Relaxed surfaces of Ti12O23 (C2/m)

Miller indices refer to the conventional cell with roughly a = 10.2 Å, b = 3.8 Å, c = 21.5 Å, beta = 106.8°. A slab's termination, or an adsorbate's site, needn't be the most stable one. Unless it was free, the lattice is the bulk crystal's, which may come from another functional.

A (110) slab (69 O and 36 Ti atoms, net moment 1.8 μB), relaxed in r2SCAN:
105
Lattice="5.4007 0 0 -0.4321 20.7818 0 0 0 24.6689" pbc="T T F"
O 0.497 18.84 7.386
O 1.805 15.33 7.467
O 3.11 11.71 7.59
O 4.403 8.127 7.726
O 1.884 0.636 7.944
O 0.315 4.54 7.858
O 3.103 17.956 8.123
Ti 1.941 19.532 8.134
O 4.387 14.291 8.212
O 0.285 10.686 8.338
Ti 3.27 15.882 8.334
O 1.584 7.093 8.474
Ti 4.573 12.307 8.46
O 2.896 3.476 8.605
Ti 0.469 8.734 8.595
Ti 1.777 5.163 8.727
O -0.263 16.619 8.85
O 3.821 20.576 8.761
Ti 3.181 1.608 8.918
O 1.035 13.018 8.907
Ti 0.719 14.869 8.927
Ti 4.774 18.389 8.87
Ti 2.008 11.328 9.031
O 2.325 9.427 9.053
O 3.629 5.833 9.182
Ti 3.296 7.785 9.164
O 4.979 2.236 9.317
Ti 4.605 4.24 9.306
Ti 0.527 0.636 9.483
O 0.986 19.468 9.742
O 2.405 15.614 9.85
O 3.695 12.038 9.974
O 4.989 8.458 10.107
O 0.893 4.874 10.238
O 2.237 1.312 10.414
O 4.296 18.47 10.773
O 0.281 14.831 10.917
O 1.578 11.271 11.05
O 2.881 7.68 11.184
O 4.186 4.074 11.312
O 0.12 0.285 11.448
O 1.504 17.437 11.706
Ti 0.661 19.147 11.692
Ti 1.914 15.514 11.826
Ti 3.2 11.928 11.947
O 2.89 13.852 11.92
Ti 4.498 8.35 12.08
O 4.191 10.269 12.051
Ti 0.402 4.767 12.223
O 0.091 6.683 12.177
O 1.4 3.082 12.321
O 3.656 16.208 12.348
Ti 3.23 18.117 12.28
O 2.312 20.036 12.334
Ti 1.826 1.174 12.389
Ti 4.655 14.524 12.446
O 4.965 12.608 12.492
O 0.866 9.021 12.617
Ti 0.558 10.941 12.589
O 2.166 5.438 12.749
Ti 1.856 7.363 12.722
Ti 3.142 3.777 12.843
Ti 4.395 0.144 12.977
O 3.553 1.854 12.963
O 4.937 19.006 13.221
O 0.87 15.216 13.357
O 2.176 11.611 13.485
O 3.478 8.02 13.619
O 4.775 4.46 13.752
O 0.76 0.82 13.896
O 2.82 17.979 14.255
O 4.164 14.417 14.431
O 0.068 10.833 14.562
O 1.361 7.252 14.695
O 2.651 3.676 14.819
O 3.638 20.604 14.927
Ti 4.53 18.655 15.186
Ti 0.452 15.05 15.363
O 0.077 17.055 15.352
Ti 1.76 11.506 15.505
O 1.427 13.458 15.487
Ti 3.048 7.962 15.638
O 2.731 9.864 15.616
Ti 4.338 4.422 15.742
Ti 0.282 0.901 15.799
O 5.32 2.672 15.819
O 4.022 6.273 15.761
Ti 1.875 17.682 15.751
Ti 3.279 14.128 15.942
O 0.803 19.496 15.908
Ti 4.587 10.556 16.074
O 2.16 15.814 16.064
Ti 0.484 6.984 16.209
O 3.473 12.198 16.195
Ti 1.787 3.409 16.335
O 4.771 8.604 16.331
O 1.953 1.334 16.546
O 0.67 5 16.457
Ti 2.684 20.54 16.534
O 3.172 18.655 16.725
O 4.741 14.751 16.811
O 0.654 11.164 16.943
O 1.947 7.581 17.079
O 3.252 3.961 17.202
O 4.559 0.45 17.282

A (110) slab with F added as an adsorbate (1 F, 69 O and 36 Ti atoms, net moment 0.6 μB), relaxed in r2SCAN with the first 70 atoms held:
106
Lattice="5.4007 0 0 -0.4321 20.7818 0 0 0 24.6689" pbc="T T F"
O 0.497 18.84 6.136
O 1.805 15.33 6.217
O 3.11 11.71 6.34
O 4.403 8.127 6.476
O 0.315 4.54 6.608
O 1.884 0.636 6.694
O 3.103 17.956 6.873
Ti 1.941 19.532 6.884
O 4.387 14.291 6.962
O 0.285 10.686 7.088
Ti 3.27 15.882 7.084
O 1.584 7.093 7.224
Ti 4.573 12.307 7.21
Ti 0.469 8.734 7.345
O 2.896 3.476 7.355
Ti 1.777 5.163 7.477
O 3.821 20.576 7.511
O -0.263 16.619 7.6
Ti 4.774 18.389 7.62
Ti 3.181 1.608 7.668
O 1.035 13.018 7.657
Ti 0.719 14.869 7.677
O 2.325 9.427 7.803
Ti 2.008 11.328 7.781
O 3.629 5.833 7.932
Ti 3.296 7.785 7.914
O 4.979 2.236 8.067
Ti 4.605 4.24 8.056
Ti 0.527 0.636 8.233
O 0.986 19.468 8.492
O 2.405 15.614 8.6
O 3.695 12.038 8.724
O 4.989 8.458 8.857
O 0.893 4.874 8.988
O 2.237 1.312 9.164
O 4.296 18.47 9.523
O 0.281 14.831 9.667
O 1.578 11.271 9.8
O 2.881 7.68 9.934
O 4.186 4.074 10.062
O 0.12 0.285 10.198
Ti 0.661 19.147 10.442
O 1.504 17.437 10.456
Ti 1.914 15.514 10.576
Ti 3.2 11.928 10.697
O 2.89 13.852 10.67
Ti 4.498 8.35 10.83
O 4.191 10.269 10.801
O 0.091 6.683 10.927
Ti 0.402 4.767 10.973
Ti 3.23 18.117 11.03
Ti 1.826 1.174 11.139
O 1.4 3.082 11.071
O 3.656 16.208 11.098
O 2.312 20.036 11.084
O 4.965 12.608 11.242
Ti 4.655 14.524 11.196
Ti 0.558 10.941 11.339
O 0.866 9.021 11.367
O 2.166 5.438 11.499
Ti 1.856 7.363 11.472
Ti 3.142 3.777 11.593
Ti 4.395 0.144 11.727
O 3.553 1.854 11.713
O 4.937 19.006 11.971
O 0.87 15.216 12.107
O 2.176 11.611 12.235
O 3.478 8.02 12.369
O 4.775 4.46 12.502
O 0.76 0.82 12.646
O 2.803 17.963 12.979
O 4.155 14.424 13.176
O 0.067 10.839 13.312
O 1.365 7.256 13.446
O 2.661 3.7 13.561
O 3.703 20.583 13.711
Ti 4.578 18.721 13.92
Ti 0.44 15.07 14.111
O 0.052 17.069 14.061
O 1.418 13.467 14.243
Ti 1.759 11.522 14.258
Ti 3.054 7.974 14.39
O 2.733 9.87 14.366
Ti 0.29 0.908 14.526
Ti 4.354 4.43 14.495
O 4.033 6.278 14.511
Ti 1.873 17.708 14.464
O 5.342 2.683 14.559
O 0.76 19.464 14.59
Ti 3.267 14.146 14.688
Ti 4.586 10.567 14.824
O 2.145 15.836 14.792
O 3.471 12.209 14.939
Ti 0.492 6.987 14.961
Ti 1.808 3.398 15.073
O 4.777 8.611 15.079
O 2.013 1.349 15.194
O 0.683 5.004 15.201
O 3.252 18.639 15.373
O 4.727 14.773 15.554
Ti 2.689 20.572 15.627
O 0.654 11.173 15.693
O 1.956 7.589 15.828
O 3.271 3.958 15.944
O 4.662 0.493 16.067
F 1.909 20.194 17.167
